Relaxed structures from a DFT study of the coincidence interface of NiAl(110) with N-terminated wurtzite AlN(000-1)

They can include metastable forms and reference structures, such as a clean host or a free molecule. Learned potentials proposed many of the starting structures, and made any amorphous part.

A periodic cell (Al98N44Ni54), relaxed in r2SCAN with the first 38 atoms held:
196
Lattice="0 8.0993 0 -11.4542 0 0 0.2327 -0.3445 24.4566" pbc="T T T"
Ni -6.595 8.049 1.074
Ni -9.499 3.936 1.153
Ni -3.756 8.054 1.189
Al -8.054 1.951 1.333
Al -5.171 1.978 1.309
Al -2.331 1.967 1.348
Ni -6.665 3.988 1.299
Ni -0.917 3.974 1.281
Ni -9.432 8.006 1.331
Al -10.939 1.941 1.362
Ni -3.817 4.003 1.351
Al -10.906 6.013 1.415
Al -8.052 6.006 1.37
Al -5.211 5.997 1.383
Al -2.327 6.007 1.429
Ni -0.864 8.038 1.365
N -7.696 2.584 22.648
N -10.831 3.318 22.627
N -3.549 7.024 22.639
N -6.683 7.758 22.625
N -9.78 0.406 22.702
N -1.452 1.139 22.73
N -4.585 1.871 22.702
N -2.51 4.079 22.669
N -5.62 4.825 22.696
N -8.713 5.543 22.693
N -0.382 6.274 22.676
Al -6.334 1.389 23.239
Al -10.458 5.037 23.242
Al -2.155 5.847 23.171
Al -5.301 6.611 23.241
Al -3.206 0.655 23.296
Al -9.443 2.183 23.272
Al -1.116 2.924 23.321
Al -7.35 4.309 23.336
Al -8.4 7.311 23.341
Al -0.059 -0.08 23.371
Al -4.247 3.633 23.363
Ni -9.479 1.934 3.344
Ni -6.621 1.982 3.346
Al -10.913 3.976 3.303
Al -8.075 3.978 3.308
Al -5.209 3.991 3.346
Al -2.333 3.99 3.336
Al -8.023 8.034 3.305
Al -5.205 8.047 3.262
Al -2.356 8.041 3.315
Ni -3.773 1.983 3.374
Ni -0.912 1.952 3.372
Ni -9.463 6.008 3.406
Ni -6.632 5.998 3.415
Ni -3.789 6.019 3.383
Ni -0.89 6.013 3.38
Al -10.909 8.031 3.35
Ni -6.609 -0.052 5.326
Ni -3.762 -0.057 5.339
Al -5.176 1.969 5.346
Ni -9.504 3.991 5.339
Ni -9.495 -0.06 5.373
Ni -0.923 -0.059 5.369
Al -10.941 1.967 5.358
Al -8.065 1.967 5.35
Al -2.332 1.969 5.379
Ni -6.621 3.997 5.383
Ni -3.754 3.995 5.398
Ni -0.911 3.99 5.351
Al -10.935 6.015 5.397
Al -8.063 6.018 5.405
Al -5.187 6.021 5.397
Al -2.329 6.018 5.399
Al -8.038 -0.06 7.349
Ni -9.544 1.967 7.339
Ni -6.579 1.982 7.292
Al -5.188 -0.057 7.376
Al -2.335 -0.051 7.424
Al -10.953 -0.047 7.386
Ni -3.746 1.982 7.387
Ni -0.924 1.974 7.414
Al -10.948 4.002 7.383
Al -8.083 4.007 7.361
Al -5.176 4.005 7.416
Al -2.328 4.007 7.431
Ni -9.539 6.032 7.433
Ni -6.61 5.996 7.41
Ni -3.747 6.022 7.419
Ni -0.905 6.044 7.458
Al -8.014 1.986 9.208
Ni -9.48 -0.029 9.298
Ni -6.618 -0.074 9.398
Ni -3.797 -0.032 9.416
Al -5.204 1.994 9.378
Ni -9.514 4.002 9.352
Ni -6.667 4.032 9.391
Ni -0.895 4.006 9.42
Al -8.091 6.039 9.404
Ni -0.871 -0.048 9.452
Al -10.986 1.979 9.483
Al -2.344 1.974 9.477
Ni -3.76 4.014 9.506
Al -5.195 6.032 9.45
Al -2.314 6.018 9.492
Al -10.93 6.027 9.565
Ni -9.322 2.042 11.107
Al -8.124 0.077 11.329
Ni -6.737 2.083 11.267
Al -2.337 -0.1 11.362
Al -5.277 -0.023 11.446
Ni -10.693 0.108 11.445
Ni -10.9 3.882 11.446
Al -5.333 4.062 11.429
Ni -3.921 1.983 11.497
Al -2.272 3.953 11.477
Al -8.242 4.071 11.46
Ni -3.759 5.988 11.545
Ni -9.475 6.128 11.533
Ni -6.744 6.13 11.47
Ni -0.962 1.803 11.623
Ni -0.764 6.086 11.724
Al -10.194 2.213 13.201
Ni -3.652 -0.114 13.254
Al -0.473 -0.13 13.316
Al -5.773 1.958 13.357
Ni -0.916 3.478 13.402
Ni -4.033 3.882 13.385
Ni -6.846 4.356 13.355
Al -10.671 5.192 13.371
Al -5.233 6.147 13.428
Al -8.104 6.506 13.389
Al -2.331 5.763 13.493
Al -2.655 1.95 13.554
N -9.522 2.142 15.042
N -6.259 1.451 15.14
N -8.36 7.251 15.122
N -0.116 -0.061 15.181
N -3.158 0.767 15.167
N -1.162 2.91 15.321
N -7.362 4.369 15.272
N -10.481 5.154 15.263
N -5.277 6.573 15.289
N -4.215 3.653 15.366
N -2.156 5.874 15.366
Al -9.773 0.373 15.672
Al -7.73 2.606 15.662
Al -6.638 7.793 15.743
Al -10.849 3.361 15.774
Al -5.623 4.796 15.848
Al -3.533 7.084 15.811
Al -1.416 1.147 15.879
Al -4.56 1.91 15.866
Al -2.5 4.11 15.887
Al -8.72 5.525 15.855
Al -0.413 6.307 15.871
N -9.779 0.379 17.605
N -7.711 2.581 17.62
N -1.44 1.121 17.741
N -4.567 1.859 17.738
N -10.807 3.334 17.685
N -5.618 4.808 17.743
N -8.734 5.544 17.723
N -0.394 6.289 17.748
N -3.535 7.051 17.719
N -6.667 7.77 17.657
N -2.484 4.084 17.78
Al -9.435 2.13 18.244
Al -0.046 -0.054 18.309
Al -3.192 0.688 18.335
Al -6.333 1.418 18.266
Al -1.102 2.893 18.303
Al -4.239 3.631 18.315
Al -7.362 4.335 18.273
Al -10.472 5.087 18.304
Al -2.156 5.85 18.311
Al -5.291 6.578 18.272
Al -8.405 7.312 18.265
N -9.444 2.157 20.149
N -0.065 -0.025 20.202
N -3.195 0.718 20.219
N -6.326 1.442 20.167
N -1.116 2.906 20.193
N -4.251 3.649 20.206
N -7.369 4.371 20.178
N -10.477 5.113 20.196
N -2.155 5.868 20.21
N -5.296 6.597 20.173
N -8.42 7.331 20.164
Al -10.823 3.346 20.747
Al -6.677 7.783 20.738
Al -9.779 0.418 20.799
Al -1.445 1.159 20.819
Al -4.586 1.899 20.792
Al -7.707 2.619 20.753
Al -2.503 4.093 20.772
Al -5.628 4.836 20.783
Al -8.727 5.57 20.78
Al -0.395 6.311 20.775
Al -3.551 7.053 20.752

A periodic cell (Al98N44Ni54), relaxed in r2SCAN with the first 38 atoms held:
196
Lattice="0 8.0993 0 -11.4542 0 0 0.2327 -0.3445 24.4566" pbc="T T T"
Ni -6.595 8.049 1.074
Ni -9.499 3.936 1.153
Ni -3.756 8.054 1.189
Al -8.054 1.951 1.333
Al -5.171 1.978 1.309
Al -2.331 1.967 1.348
Ni -6.665 3.988 1.299
Ni -0.917 3.974 1.281
Ni -9.432 8.006 1.331
Al -10.939 1.941 1.362
Ni -3.817 4.003 1.351
Al -10.906 6.013 1.415
Al -8.052 6.006 1.37
Al -5.211 5.997 1.383
Al -2.327 6.007 1.429
Ni -0.864 8.038 1.365
N -7.696 2.584 22.648
N -10.831 3.318 22.627
N -3.549 7.024 22.639
N -6.683 7.758 22.625
N -9.78 0.406 22.702
N -1.452 1.139 22.73
N -4.585 1.871 22.702
N -2.51 4.079 22.669
N -5.62 4.825 22.696
N -8.713 5.543 22.693
N -0.382 6.274 22.676
Al -6.334 1.389 23.239
Al -10.458 5.037 23.242
Al -2.155 5.847 23.171
Al -5.301 6.611 23.241
Al -3.206 0.655 23.296
Al -9.443 2.183 23.272
Al -1.116 2.924 23.321
Al -7.35 4.309 23.336
Al -8.4 7.311 23.341
Al -0.059 -0.08 23.371
Al -4.247 3.633 23.363
Al -10.935 3.98 3.311
Al -8.099 3.981 3.313
Al -2.366 3.994 3.342
Al -8.049 8.039 3.313
Al -2.389 8.047 3.321
Al -5.24 8.051 3.268
Ni -9.499 1.939 3.359
Ni -6.649 1.985 3.359
Ni -3.818 1.986 3.385
Ni -0.937 1.957 3.381
Al -5.241 3.994 3.353
Ni -9.485 6.014 3.408
Ni -6.66 6.001 3.412
Ni -3.821 6.023 3.387
Ni -0.915 6.022 3.389
Al -10.932 8.038 3.357
Ni -6.663 -0.051 5.345
Ni -9.53 -0.052 5.385
Ni -3.837 -0.042 5.352
Ni -0.974 -0.04 5.375
Al -10.972 1.978 5.372
Al -8.101 1.976 5.375
Al -5.26 1.979 5.383
Al -2.404 1.981 5.375
Ni -9.539 4.003 5.352
Ni -6.678 4.009 5.41
Ni -3.828 4.002 5.409
Ni -0.962 3.998 5.352
Al -10.98 6.025 5.397
Al -8.106 6.027 5.41
Al -5.245 6.03 5.408
Al -2.393 6.029 5.397
Al -11.007 -0.038 7.394
Al -8.117 -0.038 7.393
Al -5.279 -0.037 7.424
Al -2.436 -0.038 7.424
Ni -9.564 1.975 7.373
Ni -6.693 2.001 7.403
Ni -3.859 1.997 7.39
Ni -1.01 1.973 7.362
Al -11.025 4.013 7.387
Al -8.152 4.01 7.41
Al -2.408 4.019 7.434
Ni -9.585 6.034 7.416
Ni -6.69 6.011 7.418
Ni -3.838 6.037 7.432
Ni -0.995 6.061 7.426
Al -5.264 4.018 7.456
Ni -9.605 -0.028 9.379
Ni -6.736 -0.024 9.435
Ni -0.967 -0.032 9.438
Al -11.068 2.027 9.355
Al -8.185 1.977 9.428
Al -2.477 1.991 9.41
Ni -9.607 4.027 9.386
Al -8.159 6.097 9.423
Ni -3.902 -0.011 9.494
Al -5.323 2.022 9.456
Ni -6.784 4.046 9.459
Ni -3.836 4.041 9.525
Ni -1.022 4.008 9.463
Al -11.026 6.005 9.462
Al -5.294 6.058 9.47
Al -2.414 6.054 9.483
Ni -9.749 2.118 11.322
Al -2.394 -0.051 11.435
Ni -1.07 1.907 11.359
Al -5.373 4.077 11.448
Ni -9.555 6.169 11.426
Al -10.842 0.039 11.471
Al -5.473 0.023 11.497
Ni -8.217 0.194 11.46
Ni -3.928 2.002 11.51
Ni -6.874 2.201 11.463
Ni -11.067 4.038 11.48
Al -8.384 4.134 11.48
Ni -3.853 6.043 11.548
Ni -6.822 6.099 11.48
Ni -0.877 6.139 11.544
Al -2.31 4.018 11.567
Ni -3.819 -0.022 13.288
Ni -0.765 0.058 13.328
Al -8.562 2.033 13.26
Al 0.019 2.488 13.268
Ni -6.909 4.138 13.345
Al -10.742 5.417 13.29
Al -8.175 6.916 13.261
Al -5.664 1.97 13.433
Ni -4.018 3.876 13.376
Al -2.316 6.043 13.418
Al -5.309 6.087 13.418
Al -2.545 1.926 13.517
N -9.288 2.137 15.077
N -0.956 2.854 15.073
N -8.29 7.285 15.116
N 0.002 -0.045 15.214
N -3.088 0.776 15.184
N -6.161 1.453 15.227
N -10.431 5.15 15.155
N -7.262 4.379 15.307
N -2.075 5.868 15.28
N -5.211 6.574 15.265
N -4.112 3.646 15.357
Al -9.703 0.382 15.692
Al -1.303 1.119 15.816
Al -7.564 2.639 15.803
Al -10.681 3.373 15.756
Al -2.367 4.096 15.771
Al -5.524 4.8 15.846
Al -8.642 5.542 15.773
Al -0.338 6.34 15.817
Al -3.459 7.08 15.793
Al -6.562 7.788 15.765
Al -4.455 1.91 15.898
N -9.707 0.391 17.623
N -10.734 3.334 17.645
N -1.376 1.137 17.699
N -7.627 2.591 17.698
N -2.385 4.068 17.691
N -5.538 4.81 17.741
N -8.682 5.55 17.674
N -0.332 6.285 17.71
N -3.462 7.042 17.698
N -6.602 7.765 17.673
N -4.494 1.859 17.761
Al 0.01 -0.052 18.277
Al -3.115 0.684 18.321
Al -6.256 1.411 18.295
Al -9.37 2.13 18.261
Al -1.034 2.888 18.287
Al -4.152 3.634 18.295
Al -7.298 4.363 18.275
Al -10.413 5.097 18.281
Al -2.084 5.834 18.277
Al -5.221 6.577 18.274
Al -8.35 7.308 18.26
N -0.035 -0.028 20.183
N -3.151 0.712 20.21
N -6.285 1.44 20.185
N -9.414 2.162 20.157
N -1.079 2.905 20.176
N -4.203 3.651 20.192
N -7.332 4.384 20.178
N -10.443 5.112 20.178
N -2.119 5.857 20.184
N -5.254 6.599 20.172
N -8.387 7.329 20.161
Al -10.793 3.351 20.749
Al -3.512 7.05 20.748
Al -6.644 7.779 20.741
Al -9.753 0.416 20.794
Al -1.41 1.157 20.815
Al -4.545 1.899 20.789
Al -7.673 2.625 20.752
Al -2.465 4.092 20.773
Al -5.588 4.837 20.78
Al -8.698 5.573 20.783
Al -0.365 6.311 20.766

A periodic cell (Al98N44Ni54), relaxed in r2SCAN with the first 38 atoms held:
196
Lattice="0 8.0993 0 -11.4542 0 0 0.2327 -0.3445 24.4566" pbc="T T T"
Ni -6.595 8.049 1.074
Ni -9.499 3.936 1.153
Ni -3.756 8.054 1.189
Al -8.054 1.951 1.333
Al -5.171 1.978 1.309
Al -2.331 1.967 1.348
Ni -6.665 3.988 1.299
Ni -0.917 3.974 1.281
Ni -9.432 8.006 1.331
Al -10.939 1.941 1.362
Ni -3.817 4.003 1.351
Al -10.906 6.013 1.415
Al -8.052 6.006 1.37
Al -5.211 5.997 1.383
Al -2.327 6.007 1.429
Ni -0.864 8.038 1.365
N -7.696 2.584 22.648
N -10.831 3.318 22.627
N -3.549 7.024 22.639
N -6.683 7.758 22.625
N -9.78 0.406 22.702
N -1.452 1.139 22.73
N -4.585 1.871 22.702
N -2.51 4.079 22.669
N -5.62 4.825 22.696
N -8.713 5.543 22.693
N -0.382 6.274 22.676
Al -6.334 1.389 23.239
Al -10.458 5.037 23.242
Al -2.155 5.847 23.171
Al -5.301 6.611 23.241
Al -3.206 0.655 23.296
Al -9.443 2.183 23.272
Al -1.116 2.924 23.321
Al -7.35 4.309 23.336
Al -8.4 7.311 23.341
Al -0.059 -0.08 23.371
Al -4.247 3.633 23.363
Ni -6.613 1.979 3.345
Al -10.906 3.975 3.305
Al -8.068 3.977 3.309
Al -5.207 3.99 3.343
Al -2.331 3.989 3.334
Al -8.015 8.033 3.304
Al -5.202 8.046 3.265
Al -2.355 8.041 3.32
Ni -9.471 1.931 3.354
Ni -3.777 1.982 3.376
Ni -0.91 1.952 3.381
Ni -9.456 6.008 3.409
Ni -6.628 5.997 3.413
Ni -3.789 6.02 3.381
Ni -0.887 6.013 3.385
Al -10.905 8.03 3.353
Ni -6.601 -0.056 5.331
Ni -3.765 -0.054 5.348
Ni -9.487 3.991 5.34
Ni -9.473 -0.058 5.374
Ni -0.917 -0.058 5.377
Al -10.928 1.966 5.357
Al -8.041 1.966 5.354
Al -5.178 1.966 5.363
Al -2.341 1.968 5.377
Ni -6.609 3.993 5.383
Ni -3.758 3.994 5.381
Ni -0.906 3.987 5.353
Al -10.924 6.015 5.393
Al -8.042 6.017 5.409
Al -5.182 6.021 5.402
Al -2.339 6.019 5.392
Ni -9.503 1.974 7.323
Ni -6.577 1.975 7.335
Al -8.027 -0.058 7.373
Al -5.165 -0.055 7.399
Al -10.925 -0.05 7.386
Al -2.352 -0.05 7.434
Ni -3.747 1.981 7.405
Ni -0.927 1.974 7.376
Al -10.937 4.005 7.388
Al -8.056 4.004 7.372
Al -5.171 3.998 7.417
Al -2.327 4.004 7.42
Ni -9.505 6.032 7.408
Ni -6.579 6.001 7.429
Ni -3.751 6.016 7.439
Ni -0.922 6.045 7.41
Al -8.031 1.989 9.269
Ni -6.59 -0.054 9.379
Ni -9.469 -0.05 9.391
Ni -0.878 -0.032 9.424
Al -10.936 1.975 9.359
Al -5.181 1.955 9.44
Ni -9.481 4.007 9.388
Ni -6.614 4.027 9.404
Al -10.923 6.022 9.431
Al -8.061 6.034 9.393
Ni -3.763 -0.037 9.527
Al -2.329 1.972 9.475
Ni -3.772 4.009 9.471
Ni -0.92 3.996 9.456
Al -2.311 6.027 9.481
Al -5.177 6.072 9.516
Ni -9.413 1.966 11.21
Ni -6.71 2.093 11.281
Al -10.793 -0.065 11.433
Al -7.942 0.072 11.358
Al -10.871 3.935 11.387
Ni -6.745 6.053 11.446
Al -2.232 -0.066 11.459
Ni -0.791 1.887 11.516
Ni -3.84 1.952 11.521
Al -2.374 3.949 11.486
Al -8.115 3.998 11.452
Al -5.275 4.046 11.461
Ni -9.453 6.054 11.482
Ni -3.701 6.055 11.55
Ni -5.32 -0.048 11.555
Ni -0.805 5.955 11.558
Ni -3.62 0.025 13.303
Al -5.701 1.61 13.298
Al -10.359 2.005 13.329
Ni -0.842 3.733 13.297
Ni -0.623 -0.088 13.37
Ni -3.97 3.861 13.384
Ni -6.792 4.398 13.375
Al -10.78 5.647 13.437
Al -5.216 6.276 13.377
Al -8.091 6.454 13.387
Al -2.257 5.924 13.496
Al -2.357 1.965 13.583
N -6.271 1.428 15.119
N -9.552 2.131 15.073
N -8.364 7.236 15.116
N -3.158 0.76 15.202
N -1.194 2.89 15.212
N -0.094 -0.057 15.285
N -4.229 3.655 15.334
N -7.374 4.367 15.252
N -10.517 5.18 15.27
N -5.279 6.578 15.269
N -2.174 5.876 15.38
Al -7.738 2.597 15.635
Al -9.784 0.353 15.714
Al -4.564 1.913 15.839
Al -10.876 3.377 15.753
Al -5.626 4.803 15.824
Al -3.543 7.088 15.825
Al -6.647 7.779 15.75
Al -1.405 1.12 15.885
Al -2.518 4.111 15.86
Al -8.738 5.518 15.854
Al -0.442 6.336 15.908
N -9.771 0.373 17.64
N -7.717 2.58 17.603
N -4.581 1.861 17.722
N -10.83 3.337 17.666
N -5.624 4.809 17.726
N -8.743 5.538 17.723
N -3.546 7.048 17.732
N -6.674 7.763 17.661
N -1.451 1.133 17.751
N -2.49 4.078 17.759
N -0.411 6.286 17.781
Al -9.443 2.133 18.234
Al -0.054 -0.05 18.311
Al -3.204 0.693 18.328
Al -6.341 1.417 18.257
Al -1.115 2.896 18.309
Al -4.247 3.628 18.301
Al -7.366 4.33 18.262
Al -10.485 5.086 18.304
Al -2.17 5.844 18.315
Al -5.299 6.573 18.274
Al -8.408 7.304 18.276
N -9.449 2.161 20.145
N -0.071 -0.023 20.208
N -3.203 0.719 20.218
N -6.332 1.44 20.162
N -1.121 2.909 20.197
N -4.256 3.648 20.198
N -7.37 4.369 20.172
N -10.48 5.11 20.197
N -2.164 5.864 20.215
N -5.301 6.594 20.176
N -8.422 7.326 20.173
Al -7.711 2.618 20.749
Al -10.826 3.346 20.748
Al -3.556 7.053 20.749
Al -6.68 7.782 20.738
Al -9.783 0.419 20.794
Al -1.451 1.16 20.816
Al -4.592 1.899 20.787
Al -2.509 4.093 20.773
Al -5.631 4.834 20.78
Al -8.729 5.566 20.779
Al -0.4 6.31 20.77

A periodic cell (Al98N44Ni54), relaxed in r2SCAN with the first 38 atoms held:
196
Lattice="0 8.0993 0 -11.4542 0 0 0.2327 -0.3445 24.4566" pbc="T T T"
Ni -6.595 8.049 1.074
Ni -9.499 3.936 1.153
Ni -3.756 8.054 1.189
Al -8.054 1.951 1.333
Al -5.171 1.978 1.309
Al -2.331 1.967 1.348
Ni -6.665 3.988 1.299
Ni -0.917 3.974 1.281
Ni -9.432 8.006 1.331
Al -10.939 1.941 1.362
Ni -3.817 4.003 1.351
Al -10.906 6.013 1.415
Al -8.052 6.006 1.37
Al -5.211 5.997 1.383
Al -2.327 6.007 1.429
Ni -0.864 8.038 1.365
N -7.696 2.584 22.648
N -10.831 3.318 22.627
N -3.549 7.024 22.639
N -6.683 7.758 22.625
N -9.78 0.406 22.702
N -1.452 1.139 22.73
N -4.585 1.871 22.702
N -2.51 4.079 22.669
N -5.62 4.825 22.696
N -8.713 5.543 22.693
N -0.382 6.274 22.676
Al -6.334 1.389 23.239
Al -10.458 5.037 23.242
Al -2.155 5.847 23.171
Al -5.301 6.611 23.241
Al -3.206 0.655 23.296
Al -9.443 2.183 23.272
Al -1.116 2.924 23.321
Al -7.35 4.309 23.336
Al -8.4 7.311 23.341
Al -0.059 -0.08 23.371
Al -4.247 3.633 23.363
Ni -9.474 1.924 3.35
Ni -6.616 1.972 3.344
Al -10.908 3.969 3.305
Al -8.071 3.97 3.31
Al -5.21 3.984 3.345
Al -2.333 3.983 3.334
Al -10.908 8.025 3.35
Al -8.017 8.027 3.303
Al -5.203 8.041 3.265
Al -2.358 8.036 3.319
Ni -0.911 1.946 3.38
Ni -3.779 1.977 3.378
Ni -9.459 6 3.406
Ni -6.628 5.991 3.412
Ni -3.792 6.014 3.382
Ni -0.889 6.007 3.384
Ni -6.604 -0.068 5.329
Ni -9.495 3.979 5.346
Ni -9.482 -0.073 5.36
Ni -3.769 -0.069 5.353
Ni -0.92 -0.073 5.375
Al -10.932 1.953 5.359
Al -8.05 1.954 5.353
Al -5.183 1.954 5.363
Al -2.341 1.953 5.373
Ni -6.616 3.982 5.385
Ni -3.759 3.98 5.386
Ni -0.909 3.973 5.351
Al -10.926 6 5.394
Al -8.05 6.002 5.403
Al -5.188 6.007 5.404
Al -2.338 6.004 5.388
Ni -9.517 1.956 7.33
Ni -6.586 1.954 7.335
Al -10.94 -0.073 7.379
Al -8.04 -0.078 7.354
Al -5.172 -0.08 7.402
Al -2.342 -0.073 7.439
Ni -3.742 1.954 7.396
Ni -0.935 1.954 7.381
Al -10.945 3.984 7.393
Al -8.067 3.979 7.374
Al -5.174 3.979 7.412
Al -2.332 3.98 7.424
Ni -9.503 6.007 7.415
Ni -6.609 5.981 7.427
Ni -3.743 5.998 7.421
Ni -0.926 6.019 7.412
Ni -9.517 -0.072 9.331
Al -8.05 1.919 9.271
Ni -6.595 -0.088 9.368
Al -10.945 1.95 9.366
Al -5.19 1.952 9.404
Ni -9.478 3.983 9.392
Ni -6.644 3.983 9.391
Al -10.929 5.981 9.435
Al -8.068 6.048 9.434
Ni -3.762 -0.072 9.524
Ni -0.859 -0.073 9.463
Al -2.334 1.929 9.493
Ni -3.767 3.967 9.482
Ni -0.935 3.961 9.463
Al -5.182 5.999 9.458
Al -2.321 5.996 9.489
Ni -9.41 1.928 11.212
Ni -8.068 -0.031 11.33
Ni -6.751 1.98 11.265
Al -10.88 3.876 11.395
Al -8.111 3.928 11.435
Al -5.318 3.991 11.449
Al -10.672 -0.132 11.472
Al -5.372 -0.061 11.482
Al -2.226 -0.113 11.481
Ni -0.765 1.817 11.53
Ni -3.914 1.922 11.545
Al -2.379 3.906 11.493
Ni -9.453 5.913 11.477
Ni -6.702 6.009 11.453
Ni -0.799 5.916 11.561
Ni -3.765 6.013 11.553
Ni -3.704 -0.068 13.272
Al -10.35 1.985 13.342
Ni -0.873 3.658 13.316
Al -8.135 6.813 13.266
Ni -0.588 -0.12 13.362
Al -5.779 1.964 13.366
Ni -3.988 3.822 13.385
Ni -6.884 4.42 13.378
Al -10.766 5.577 13.433
Al -5.209 6.107 13.44
Al -2.255 5.9 13.486
Al -2.418 1.885 13.554
N -6.261 1.462 15.141
N -9.546 2.144 15.083
N -8.361 7.29 15.102
N -3.151 0.764 15.176
N -1.174 2.903 15.237
N -0.088 -0.044 15.282
N -7.363 4.367 15.27
N -10.503 5.186 15.265
N -5.273 6.575 15.283
N -4.218 3.66 15.351
N -2.163 5.878 15.372
Al -9.784 0.375 15.729
Al -7.743 2.61 15.668
Al -6.635 7.8 15.74
Al -10.862 3.39 15.764
Al -8.716 5.549 15.8
Al -3.529 7.089 15.821
Al -1.397 1.135 15.881
Al -4.545 1.915 15.852
Al -2.502 4.114 15.863
Al -5.626 4.795 15.851
Al -0.429 6.344 15.895
N -9.769 0.384 17.648
N -7.715 2.587 17.622
N -1.446 1.139 17.749
N -4.57 1.864 17.73
N -10.82 3.346 17.675
N -5.618 4.813 17.742
N -8.735 5.555 17.695
N -3.537 7.055 17.727
N -6.666 7.774 17.654
N -2.484 4.085 17.764
N -0.404 6.293 17.773
Al -9.441 2.141 18.247
Al -0.051 -0.045 18.311
Al -3.194 0.697 18.333
Al -6.335 1.424 18.261
Al -1.107 2.903 18.309
Al -4.238 3.633 18.308
Al -7.369 4.344 18.26
Al -10.471 5.099 18.294
Al -2.16 5.85 18.313
Al -5.292 6.582 18.272
Al -8.401 7.311 18.27
N -0.069 -0.02 20.208
N -3.198 0.722 20.22
N -6.328 1.444 20.165
N -9.447 2.165 20.153
N -1.118 2.913 20.198
N -4.252 3.652 20.203
N -7.37 4.376 20.172
N -10.474 5.116 20.192
N -2.16 5.868 20.214
N -5.297 6.6 20.175
N -8.417 7.33 20.169
Al -7.708 2.623 20.749
Al -10.823 3.353 20.747
Al -6.677 7.785 20.737
Al -9.78 0.421 20.794
Al -1.447 1.163 20.817
Al -4.588 1.902 20.789
Al -2.505 4.096 20.773
Al -5.629 4.838 20.778
Al -8.727 5.571 20.779
Al -0.396 6.313 20.769
Al -3.552 7.056 20.75
